Relaxed structures: amorphous SiO2/HfO2 with an oxide layer of 75% Sc and 25% Ce

Each slab has the added oxide between SiO2 below and HfO2 above. Learned potentials melted, quenched and relaxed it. DFT then relaxed only its middle, for up to 12 steps.

A slab (Ce2Hf24O109Sc6Si24), relaxed in r2SCAN:
165
Lattice="10.5 0 0 0 10.5 0 0 0 29" pbc="T T F"
O 1.223 1.496 5.41
O 0.797 4.043 5.403
O 8.543 4.627 5.379
O 10.306 6.548 5.401
O 5.775 4.204 5.64
O 3.434 2.932 5.694
O 0.224 9.252 5.739
Si 10.056 5 5.883
Si 1.808 2.898 6.019
Si 1.114 0.074 6.191
Si 7.151 4.893 6.203
O 6.842 6.506 6.235
O 2.092 7.518 6.231
O 2.669 10.062 6.244
Si 0.482 7.724 6.283
O 4.549 8.046 6.541
Si 4.738 3.371 6.597
Si 3.081 8.616 6.879
Si 5.918 7.465 7.172
O 5.706 2.26 7.367
O 10.038 4.964 7.514
O 0.391 0.531 7.559
O 7.397 4.171 7.65
O 8.363 1.619 7.744
O 1.788 3.089 7.656
O 6.677 8.809 7.654
O 4.088 4.281 7.793
O 0.072 7.45 7.858
Si 7.131 2.637 8.134
Si 9.507 0.617 8.367
O 2.691 8.867 8.444
Si 2.647 4.184 8.529
O 1.87 5.605 8.518
Si 0.286 5.98 8.539
O 5.611 6.534 8.464
O 8.942 9.605 8.472
Si 7.537 9.067 8.999
O 6.819 2.511 9.681
O 7.535 7.623 9.791
O 9.654 1.329 9.885
Si 6.29 6.557 9.945
Si 2.26 9.291 9.921
O 2.007 0.347 10.098
O 3.04 3.892 10.085
O 10.318 6.068 10.072
O 6.928 10.057 10.101
O 6.922 5.114 10.279
O 0.9 8.508 10.358
Si 6.743 3.638 10.839
O 5.177 6.802 11.065
Si 0.48 7.139 11.121
O 3.424 8.915 11.056
Si 9.07 1.991 11.301
O 5.295 3.368 11.532
O 8.172 3.347 11.568
Si 3.678 3.602 11.568
Si 6.993 10.24 11.72
Sc 1.392 0.912 11.831
O 1.768 6.568 11.856
O 5.41 0.089 12.013
O 8.107 0.878 11.951
O 10.453 2.353 12.076
O 2.665 2.47 12.141
O 9.821 7.425 12.231
Sc 3.678 6.718 12.28
Si 4.161 9.639 12.327
O 3.454 4.739 12.724
O 7.344 9.131 12.829
O 3.065 0.113 13.073
O 0.436 10.318 13.225
O 4.363 8.383 13.334
Ce 1.254 3.633 13.651
Si 9.869 7.066 13.784
O 0.139 5.685 14.163
O 8.435 7.078 14.493
Si 3.204 0.499 14.695
O 7.475 1.142 14.744
O 0.326 8.117 14.68
Si 0.466 9.791 14.71
O 2.806 2.023 14.891
O 0.147 2.599 14.95
O 5.873 4.896 15.021
O 3.119 6.791 15.024
Ce 7.431 9.625 14.966
O 4.595 10.308 15.137
O 1.993 10.018 15.402
Hf 4.308 8.316 15.515
O 2.062 4.489 15.568
O 6.091 7.651 15.643
O 9.762 10.372 15.643
Sc 8.8 2.199 15.679
Hf 7.312 5.923 15.704
Sc 1.292 6.34 15.723
Sc 4.092 5.004 15.765
O 8.533 4.24 16.183
Sc 2.181 2.689 16.79
O 3.967 3.581 17.129
O 7.827 9.149 17.053
O 3.429 0.968 17.392
O 3.678 8.68 17.374
O 8.203 1.422 17.468
O 4.217 6.097 17.541
O 0.341 6.266 17.496
O 0.499 8.879 17.612
O 0.728 1.009 17.738
O 7.728 6.168 17.665
O 0.544 3.604 17.755
Hf 9.357 10.105 17.832
Hf 9.438 4.809 17.959
Hf 2.184 9.933 17.98
Hf 4.138 4.548 18.917
Hf 4.168 1.553 19.144
O 5.677 3.09 19.101
Hf 4.072 7.467 19.131
Hf 7.433 2.019 19.239
O 2.64 2.997 19.211
Hf 0.41 7.449 19.183
Hf 7.433 7.397 19.233
O 5.812 8.418 19.211
Hf 0.442 2.257 19.269
O 9.073 3.315 19.316
O 9.162 8.533 19.288
O 2.233 8.385 19.42
O 2.474 0.456 19.723
O 5.95 0.634 19.653
O 9.373 0.731 19.651
O 2.67 5.795 19.672
O 5.679 5.849 19.692
O 9.436 5.971 19.686
O 0.617 1.811 21.316
O 4.123 1.808 21.311
O 7.628 1.808 21.311
O 0.626 7.063 21.325
O 4.132 7.062 21.316
O 7.627 7.061 21.32
O 0.624 4.537 21.514
O 4.127 4.534 21.501
O 7.626 4.533 21.51
O 0.622 9.783 21.517
O 4.123 9.782 21.51
O 7.626 9.78 21.512
Hf 2.373 0.4 21.799
Hf 5.875 0.396 21.793
Hf 9.373 0.4 21.8
Hf 2.377 5.653 21.8
Hf 5.877 5.652 21.798
Hf 9.374 5.652 21.806
Hf 0.623 3.064 22.9
Hf 4.125 3.065 22.892
Hf 7.623 3.06 22.897
Hf 0.624 8.316 22.91
Hf 4.125 8.313 22.903
Hf 7.624 8.313 22.906
O 2.372 1.772 23.267
O 5.875 1.768 23.262
O 9.37 1.769 23.273
O 2.378 4.213 23.322
O 5.872 4.21 23.323
O 9.372 4.212 23.33
O 2.383 7.021 23.275
O 5.876 7.018 23.276
O 9.373 7.02 23.282
O 2.374 9.464 23.33
O 5.874 9.462 23.326
O 9.372 9.464 23.334

A slab (Ce2Hf24O109Sc6Si24), relaxed in r2SCAN:
165
Lattice="10.5 0 0 0 10.5 0 0 0 29" pbc="T T F"
O 4.267 8.167 5.22
O 4.216 2.88 5.348
O 5.078 5.465 5.274
O 3.462 0.288 5.463
O 1.594 2.156 5.742
O 9.48 2.924 5.66
O 6.843 3.628 5.712
Si 5.203 6.975 5.899
O 1.657 8.867 5.859
Si 3.172 1.799 6.019
Si 5.261 3.991 5.973
O 6.788 7.422 6.002
Si 3.259 9.254 5.97
O 10.28 0.239 6.095
O 8.656 5.58 6.183
O 9.494 8.159 6.231
Si 0.085 1.847 6.291
Si 8.335 3.964 6.287
Si 0.212 9.227 6.582
Si 8.275 7.118 6.663
O 4.516 6.729 7.339
O 3.715 9.208 7.541
O 3.427 1.845 7.63
O 4.916 3.97 7.586
O 0.013 2.103 7.893
O 8.313 3.641 7.868
O 0.502 9.185 8.201
O 8.092 7.309 8.283
Si 3.869 7.798 8.338
Si 4.4 2.756 8.559
Si 9.313 2.744 8.761
O 2.362 7.375 8.766
O 5.733 1.923 8.954
Si 1.074 8.211 9.361
O 8.263 1.721 9.517
O 4.966 7.915 9.539
Si 8.67 7.109 9.765
O 3.666 3.377 9.853
O 10.268 7.349 9.85
O 10.177 3.311 10.021
Si 6.81 2.046 10.157
O 8.369 5.599 10.273
O 1.199 1.092 10.569
O 7.601 8.065 10.565
O 1.627 9.031 10.609
O 3.701 0.155 10.841
Si 6.011 7.737 10.756
O 6.827 3.546 10.882
Si 0.505 2.449 11.133
O 6.318 0.885 11.179
Si 3.214 3.878 11.335
Si 7.256 5.063 11.317
O 5.995 6.17 11.309
Si 2.111 10.428 11.257
O 3.238 5.472 11.621
O 1.711 3.375 11.663
Si 5.065 10.496 11.711
O 5.486 8.869 11.822
O 10.012 2.037 12.351
O 4.207 3.35 12.517
O 7.818 5.174 12.819
O 1.952 10.345 12.844
O 4.792 0.365 13.236
Ce 4.064 5.665 13.609
O 9.98 4.166 13.77
Si 9.995 2.511 13.908
O 7.316 9.746 14.021
Sc 4.82 2.256 14.133
Si 8.837 5.283 14.088
O 3.565 7.616 14.138
O 9.475 6.776 14.375
Ce 5.559 8.867 14.441
O 5.951 6.607 14.588
Sc 1.888 0.013 14.739
O 0.755 1.785 14.672
O 8.672 2.089 14.762
O 4.948 4.206 15.056
O 3.26 1.608 15.173
O 8.011 4.868 15.433
O 0.876 8.535 15.353
O 5.919 1.318 15.505
Sc 7.732 0.327 15.6
O 2.107 5.678 15.573
Si 9.965 7.751 15.627
O 3.528 9.641 15.911
Sc 2.713 7.708 16.034
O 0.174 3.843 16.181
Sc 1.894 2.582 16.337
Hf 6.077 5.439 16.256
O 8.879 8.733 16.28
O 6.33 9.367 16.437
Sc 8.699 3.195 16.62
Si 0.972 5.192 16.581
O 10.371 6.445 16.786
Hf 4.429 0.797 16.855
O 4.418 6.717 16.907
O 1.701 0.944 17.345
O 8.817 1.228 17.292
O 3.762 2.783 17.362
O 6.939 3.864 17.459
O 7.242 6.718 17.499
O 1.718 4.451 17.934
O 6.238 0.811 17.975
Hf 7.247 8.655 18.045
O 2.184 7.605 18.103
O 9.392 4.068 18.471
Hf 8.917 6.08 18.505
O 3.846 0.418 18.851
O 5.193 5.219 18.886
Hf 4.09 7.056 18.852
O 9.21 7.971 18.877
Hf 3.72 3.824 19.039
O 5.445 8.521 19.026
Hf 9.062 0.822 19.175
O 0.115 9.961 19.248
Hf 1.806 0.63 19.336
Hf 6.795 3.92 19.465
O 0.093 2.038 19.617
Hf 0.776 8.002 19.553
Hf 5.631 0.566 19.729
Hf 0.597 4.005 19.654
O 0.132 6.001 19.709
O 5.184 2.647 19.803
O 7.643 9.902 19.753
O 7.804 2.236 20.045
O 2.422 2.605 20.009
O 7.746 5.626 20.04
O 2.913 5.686 19.996
O 2.378 9.249 20.106
O 1.251 0.608 21.668
O 6.501 0.605 21.669
O 1.251 4.106 21.67
O 6.498 4.107 21.67
O 1.251 7.607 21.667
O 6.501 7.603 21.667
O 3.779 0.607 21.869
O 9.031 0.604 21.868
O 3.779 4.11 21.868
O 9.029 4.101 21.869
O 3.78 7.608 21.866
O 9.029 7.605 21.866
Hf 2.668 2.358 22.153
Hf 7.918 2.353 22.154
Hf 2.667 5.859 22.153
Hf 7.918 5.854 22.153
Hf 2.668 9.356 22.153
Hf 7.919 9.355 22.153
Hf 0.007 0.603 23.256
Hf 5.254 0.605 23.255
Hf 0.005 4.102 23.256
Hf 5.253 4.107 23.256
Hf 0.004 7.603 23.254
Hf 5.256 7.605 23.255
O 1.302 2.354 23.626
O 6.549 2.355 23.625
O 1.302 5.857 23.627
O 6.553 5.858 23.627
O 1.302 9.355 23.626
O 6.551 9.358 23.625
O 4.108 2.359 23.681
O 9.361 2.352 23.68
O 4.111 5.859 23.68
O 9.362 5.853 23.678
O 4.11 9.356 23.68
O 9.361 9.353 23.68

A slab (Ce2Hf24O109Sc6Si24), relaxed in r2SCAN:
165
Lattice="10.5 0 0 0 10.5 0 0 0 29" pbc="T T F"
O 6.141 0.869 5.279
O 4.824 8.987 5.4
O 6.362 3.542 5.506
O 5.346 5.989 5.458
O 8.602 1.873 5.566
O 3.577 0.885 5.9
Si 7.016 2.098 5.906
Si 4.957 0.007 6.008
O 0.947 1.643 6.04
O 10.083 3.88 6.029
O 1.465 5.712 6.134
O 9.335 6.486 6.09
Si 5.143 7.518 6.067
Si 9.977 2.309 6.375
Si 5.979 4.816 6.436
O 6.708 7.78 6.548
Si 10.425 5.354 6.586
Si 2.174 0.802 6.72
O 1.809 9.721 6.692
O 3.753 7.246 6.931
Si 7.979 6.825 6.966
O 7.331 5.355 7.155
Si 2.366 6.455 7.285
O 6.782 2.084 7.519
O 5.356 10.391 7.605
O 5.014 4.557 7.716
O 1.222 7.476 7.83
O 9.706 1.882 7.922
Si 1.21 9.049 8.04
O 10.347 5.186 8.201
O 2.41 1.189 8.316
O 8.545 7.534 8.286
O 10.334 9.829 8.315
Si 6.513 0.741 8.376
O 2.702 5.34 8.412
O 7.905 10.429 8.395
Si 9.359 0.531 8.756
Si 4.13 4.897 9.033
O 2.144 9.363 9.347
Si 2.64 0.364 9.684
Si 9.885 5.308 9.735
O 8.226 5.292 9.783
Si 8.335 7.014 9.834
O 6.414 1.202 9.92
O 3.733 3.697 10.121
O 4.123 0.303 10.231
O 9.525 1.039 10.283
O 4.529 5.881 10.318
O 9.932 6.852 10.315
O 7.214 7.733 10.643
O 1.833 1.133 10.831
O 0.036 4.259 10.773
Si 5.342 0.798 11.139
Si 3.72 4.83 11.358
Sc 7.127 3.005 11.509
O 2.218 5.377 11.731
Si 9.34 0.535 11.823
O 5.386 2.252 11.815
O 8.978 9.511 11.872
Si 0.922 4.477 12.125
O 5.766 10.139 12.129
Sc 7.191 8.814 12.314
Si 1.657 1.483 12.374
O 8.23 1.581 12.442
O 7.194 4.634 12.546
O 1.499 3.055 12.58
O 0.224 0.737 12.742
O 4.392 4.466 12.757
O 0.014 5.028 13.357
O 2.641 0.876 13.49
O 6.765 7.23 13.492
Si 6.944 5.66 13.744
Si 4.848 3.867 14.225
O 7.736 9.668 14.328
O 5.816 2.542 14.355
Si 9.533 4.624 14.624
O 1.752 8.376 14.584
Sc 1.21 10.273 14.592
O 8.98 3.139 14.703
O 8.317 5.75 14.661
O 5.752 5.136 14.766
Ce 7.751 1.242 14.853
O 3.593 3.372 15.094
Sc 4.153 1.462 15.348
O 9.975 0.347 15.499
Sc 7.709 8.017 15.452
Ce 3.858 8.151 15.615
O 5.844 0.397 15.839
O 5.745 7.916 15.795
Sc 0.786 7.134 15.86
O 2.787 10.473 15.888
O 10.309 5.134 15.973
O 2.665 6.322 16.022
O 9.62 8.18 16.091
Hf 9.715 9.966 17.255
O 1.189 8.868 17.388
O 7.714 9.198 17.388
O 7.93 1.201 17.503
O 4.207 1.383 17.6
O 7.766 4.036 17.629
O 7.77 6.564 17.613
O 4.478 4.129 17.688
O 4.329 9.283 17.676
Hf 6.13 -0.001 17.817
O 0.778 0.913 17.829
Hf 2.844 5.393 17.822
O 4.511 6.631 17.773
Hf 9.422 5.302 17.864
O 0.838 6.261 17.874
Hf 2.594 10.437 17.984
Hf 6.144 5.191 18.129
O 2.311 3.642 18.803
O 9.839 3.674 18.922
Hf 7.909 2.506 19.084
Hf 4.312 2.663 19.137
O 9.677 8.937 19.137
Hf 0.898 7.808 19.215
Hf 7.867 7.923 19.167
Hf 0.785 2.312 19.257
Hf 4.413 7.959 19.279
O 6.163 9.043 19.399
O 6.096 1.255 19.495
O 6.129 3.735 19.516
O 2.584 9.003 19.503
O 2.7 6.444 19.621
O 9.502 6.437 19.634
O 2.658 1.244 19.681
O 6.167 6.498 19.703
O 9.512 1.3 19.752
O 0.856 2.386 21.328
O 4.35 2.388 21.326
O 7.858 2.385 21.325
O 0.855 7.635 21.323
O 4.35 7.637 21.323
O 7.858 7.635 21.32
O 0.861 5.107 21.519
O 4.357 5.111 21.518
O 7.86 5.109 21.512
O 0.859 10.359 21.517
O 4.358 10.363 21.517
O 7.859 10.36 21.519
Hf 2.608 0.98 21.81
Hf 6.109 0.977 21.809
Hf 9.61 0.977 21.81
Hf 2.608 6.228 21.809
Hf 6.11 6.227 21.804
Hf 9.61 6.226 21.806
Hf 0.859 3.642 22.912
Hf 4.358 3.645 22.909
Hf 7.86 3.643 22.905
Hf 0.858 8.89 22.908
Hf 4.357 8.894 22.907
Hf 7.859 8.89 22.906
O 9.609 2.35 23.281
O 2.607 2.352 23.282
O 6.107 2.353 23.277
O 2.611 4.794 23.339
O 6.111 4.793 23.333
O 9.607 4.793 23.335
O 2.606 7.602 23.278
O 6.108 7.601 23.272
O 9.608 7.598 23.275
O 2.609 10.043 23.337
O 6.108 10.041 23.335
O 9.609 10.04 23.337

A slab (Ce2Hf24O109Sc6Si24), relaxed in r2SCAN:
165
Lattice="10.5 0 0 0 10.5 0 0 0 29" pbc="T T F"
O 1.266 4.502 5.307
O 0.423 7.21 5.416
O 9.204 5.132 5.484
O 2.024 1.841 5.633
O 6.231 4.824 5.672
O 7.524 7.031 5.741
O 1.295 9.807 5.7
O 6.347 9.361 5.822
Si 0.225 5.643 5.872
O 9.134 9.117 5.855
O 3.734 3.728 6.016
Si 2.143 3.384 6.136
Si 7.704 5.474 6.079
Si 0.193 8.676 6.14
O 3.873 10.435 6.224
Si 7.675 8.526 6.302
Si 2.305 0.413 6.366
Si 4.957 4.532 6.701
Si 5.14 9.681 6.897
O 4.251 5.845 7.339
O 0.579 5.734 7.465
O 7.866 5.01 7.627
O 4.654 8.32 7.636
O 1.551 3.405 7.678
O 0.396 8.59 7.732
O 2.048 0.667 7.95
O 5.615 3.677 7.917
O 7.579 8.41 7.928
O 5.914 10.472 8.099
O 7.849 2.363 8.366
Si 7.139 3.821 8.446
Si 4.088 7.032 8.426
Si 1.022 4.642 8.59
O 2.556 7.418 8.777
Si 7.001 9.549 8.922
O 10.363 1.386 9.062
Si 1.189 8.236 9.08
Si 1.284 0.663 9.349
O 8.295 10.433 9.258
Si 8.774 1.458 9.379
O 2.293 4.824 9.639
O 10.291 4.622 9.668
O 4.865 6.732 9.785
O 0.166 7.246 9.844
O 1.342 9.622 9.887
O 7.093 4.223 10.04
O 6.464 8.944 10.297
O 2.088 1.474 10.482
Si 10.305 5.929 10.682
O 8.644 1.879 10.916
Si 2.332 4.893 11.269
O 8.893 6.078 11.415
Si 4.746 6.674 11.388
Ce 7.947 8.204 11.645
O 9.699 9.091 11.584
O 3.795 5.379 11.73
O 1.05 5.778 11.736
Si 2.55 1.934 11.943
Sc 7.386 4.703 11.914
O 6.209 6.476 12.04
O 4.125 1.94 12.149
O 2.012 3.508 12.076
O 3.97 7.943 12.055
Si 8.294 1.743 12.485
O 6.746 1.343 12.721
O 8.529 3.285 13.004
O 1.743 1.33 13.218
O 9.204 0.678 13.298
Sc 0.04 9.448 13.36
Si 3.469 8.163 13.596
O 6.228 4.071 13.7
O 2.275 9.246 13.711
Hf 5.252 2.209 13.752
O 8.503 8.374 13.78
O 2.834 6.701 14.085
Sc 1.175 3.159 14.225
O 8.442 5.684 14.208
O 0.218 7.359 14.163
O 3.846 3.592 14.616
Si 9.109 7.091 14.576
O 4.726 8.386 14.564
O 4.419 0.702 14.889
O 1.045 4.961 14.934
Si 1.432 6.504 14.939
Hf 8.099 3.886 15.15
Ce 4.821 5.306 15.142
Hf 2.26 0.357 15.222
O 9.839 2.759 15.171
O 0.274 10.28 15.162
Sc 9.029 0.804 15.419
O 7.092 2.046 15.515
O 1.748 2.183 15.824
Sc 5.588 9.761 15.783
O 7.67 9.747 15.924
O 8.934 7.332 16.159
O 6.354 4.344 16.401
O 1.634 7.136 16.389
Si 7.917 8.403 16.825
O 6.402 7.8 16.915
O 9.089 4.42 16.98
O 4.167 6.119 17.015
O 2.551 10.133 17.003
Sc 0.304 2.999 17.17
O 9.545 1.26 17.316
Hf 6.004 2.492 17.385
O 5.588 0.399 17.475
O 1.69 4.717 17.988
Hf 2.446 6.783 18.14
O 4.371 3.14 18.2
O 8.729 8.807 18.172
O 1.738 1.979 18.556
O 7.434 2.853 18.647
Hf 5.502 6.667 18.649
O 4.014 8.155 18.661
Hf 1.925 10.451 18.824
Hf 8.756 4.656 18.93
O 1.175 8.36 18.855
Hf 8.853 1.386 19.123
O 9.96 3.077 19.208
Hf 2.747 3.626 19.156
Hf 5.418 9.748 19.205
O 6.501 8.14 19.441
O 7.043 5.559 19.511
O 10.075 6.211 19.492
O 3.631 5.641 19.588
Hf 9.841 8.272 19.617
O 10.443 0.069 19.68
O 3.657 0.273 19.708
O 7.129 0.389 19.713
O 1.839 4.284 21.298
O 5.342 4.276 21.301
O 8.839 4.279 21.299
O 1.834 9.53 21.298
O 5.34 9.527 21.303
O 8.83 9.53 21.301
O 1.839 1.554 21.5
O 5.339 1.551 21.507
O 8.837 1.555 21.502
O 1.837 6.806 21.484
O 5.336 6.8 21.492
O 8.834 6.804 21.488
Hf 0.086 0.44 21.788
Hf 3.587 0.44 21.794
Hf 7.088 0.437 21.795
Hf 0.085 5.689 21.776
Hf 3.585 5.687 21.782
Hf 7.086 5.685 21.782
Hf 1.839 3.026 22.884
Hf 5.341 3.022 22.889
Hf 8.841 3.025 22.886
Hf 1.835 8.27 22.877
Hf 5.337 8.268 22.882
Hf 8.835 8.268 22.88
O 0.088 4.315 23.249
O 0.09 1.874 23.315
O 3.588 1.874 23.32
O 7.09 1.872 23.323
O 3.586 4.313 23.254
O 7.091 4.312 23.256
O 0.087 7.119 23.304
O 3.583 7.118 23.308
O 7.086 7.116 23.308
O 0.082 9.559 23.253
O 3.582 9.558 23.256
O 7.085 9.556 23.262

A slab (Ce2Hf24O109Sc6Si24), relaxed in r2SCAN:
165
Lattice="10.5 0 0 0 10.5 0 0 0 29" pbc="T T F"
O 4.432 2.27 5.147
O 1.666 3.479 5.264
O 6.175 0.134 5.433
O 9.395 3.806 5.492
O 7.003 2.709 5.565
O 8.606 9.774 5.816
Si 5.783 1.675 5.875
Si 3.135 2.977 5.88
O 7.207 5.324 6.107
O 6.801 7.912 6.089
O 0.163 8.031 6.139
Si 0.353 3.848 6.216
Si 7.929 3.869 6.218
Si 7.053 9.508 6.259
O 0.58 0.2 6.373
O 3.737 4.37 6.445
O 2.503 6.864 6.592
Si 10.016 9.482 6.556
O 0.433 5.36 6.832
O 2.725 1.775 6.886
Si 6.63 6.561 6.994
Si 0.928 6.899 7.045
Si 3.577 5.791 7.191
O 5.041 6.431 7.283
Si 1.262 1.297 7.376
O 0.365 2.667 7.362
O 5.627 1.62 7.509
O 8.175 3.65 7.805
O 6.676 9.743 7.832
O 9.646 9.429 8.124
O 7.392 6.573 8.439
Si 6.426 0.661 8.567
O 2.892 5.455 8.623
O 0.65 7.372 8.601
O 1.536 0.612 8.804
O 7.923 1.244 8.829
Si 8.109 2.822 9.177
Si 10.13 8.428 9.296
Si 8.144 6.349 9.843
O 9.526 2.863 9.925
O 9.434 5.373 9.895
O 5.738 0.36 9.967
O 6.785 3.367 9.991
O 1.444 4.045 10.082
O 8.87 7.81 10.137
Si 2.781 5.03 10.194
Si 1.421 0.152 10.352
O 0.414 9.332 10.395
Si 10.346 4.146 10.518
O 4.363 4.572 10.479
O 6.894 5.861 10.76
Si 5.963 4.486 10.877
O 2.821 10.147 10.984
O 0.727 1.096 11.434
O 2.306 6.035 11.387
Si 5.942 0.03 11.525
O 5.042 9.143 11.992
O 10.277 4.063 12.099
O 7.373 10.162 12.114
O 4.803 0.972 12.25
Si 3.758 10.192 12.301
O 6.047 4.082 12.421
Ce 9.727 9.838 12.634
Sc 0.512 2.461 12.937
Si 1.769 6.495 12.901
O 0.461 7.45 12.892
O 6.102 6.588 13.514
O 3.061 7.268 13.548
Sc 6.592 8.501 13.508
O 9.725 1.065 13.557
O 2.327 2.449 13.687
O 3.035 9.996 13.693
Si 6.157 4.947 13.789
O 8.547 8.491 13.878
O 1.486 5.266 13.975
O 7.464 4.534 14.602
O 0.676 9.407 14.565
O 4.783 4.793 14.661
Sc 10.07 7.734 14.934
Si 2.108 9.853 15.029
Si 3.029 2.116 15.084
O 5.551 9.03 15.094
O 4.55 1.585 15.215
Ce 4.289 6.757 15.19
O 2.18 0.813 15.732
Hf 1.093 4.844 15.896
O 9.912 6.02 15.914
O 2.616 3.28 16.182
O 10.027 3.462 16.242
O 2.96 8.979 16.174
Sc 4.635 10.383 16.221
Sc 8.073 5.234 16.281
O 2.361 6.431 16.415
O 6.447 6.65 16.361
O 9.708 8.658 16.66
O 7.775 3.941 17.9
O 4.377 1.289 17.977
Hf 9.672 2.772 18.017
O 1.286 4.397 17.967
Hf 2.749 7.742 18.031
O 8.087 1.427 18.081
O 8.138 6.464 18.15
O 4.419 6.604 18.084
Hf 6.276 7.555 18.106
O 4.936 9.183 18.144
O 0.968 1.691 18.195
O 4.574 3.851 18.157
Hf 2.753 2.913 18.27
O 0.903 7.123 18.444
Hf 9.536 7.955 18.381
Sc 6.219 2.696 18.497
O 7.612 8.976 18.761
O 2.501 9.523 19.137
Hf 4.333 0.084 19.532
O 9.976 9.555 19.515
Hf 8.149 0.188 19.621
O 9.784 4.126 19.56
Hf 1.003 0.339 19.663
Hf 8.014 5.15 19.691
Hf 4.494 5.215 19.666
Hf 1.001 5.452 19.666
O 2.732 4.13 19.928
O 6.21 1.059 20
O 6.289 4.011 20.016
O 6.237 6.61 19.999
O 2.812 1.422 20.093
O 2.81 6.684 20.057
O 9.739 1.462 20.156
O 9.683 6.584 20.197
O 1.004 0.205 21.768
O 4.506 0.209 21.768
O 8.012 0.205 21.769
O 1.003 5.455 21.769
O 4.502 5.458 21.767
O 8.012 5.457 21.769
O 1.004 2.733 21.964
O 4.501 2.736 21.961
O 8.002 2.734 21.966
O 1 7.983 21.968
O 4.5 7.985 21.965
O 7.998 7.983 21.967
Hf 2.752 1.622 22.252
Hf 6.25 1.624 22.253
Hf 9.753 1.62 22.252
Hf 2.75 6.873 22.253
Hf 6.249 6.872 22.255
Hf 9.75 6.87 22.255
Hf 1.004 4.207 23.353
Hf 4.501 4.208 23.352
Hf 8.005 4.207 23.353
Hf 1.002 9.458 23.354
Hf 4.501 9.458 23.353
Hf 8.002 9.457 23.354
O 2.751 0.253 23.724
O 6.253 0.252 23.723
O 9.753 0.251 23.726
O 2.751 5.503 23.726
O 6.253 5.501 23.724
O 9.754 5.502 23.728
O 2.753 3.061 23.778
O 6.249 3.062 23.777
O 9.753 3.061 23.776
O 2.752 8.313 23.779
O 6.247 8.311 23.781
O 9.749 8.31 23.778
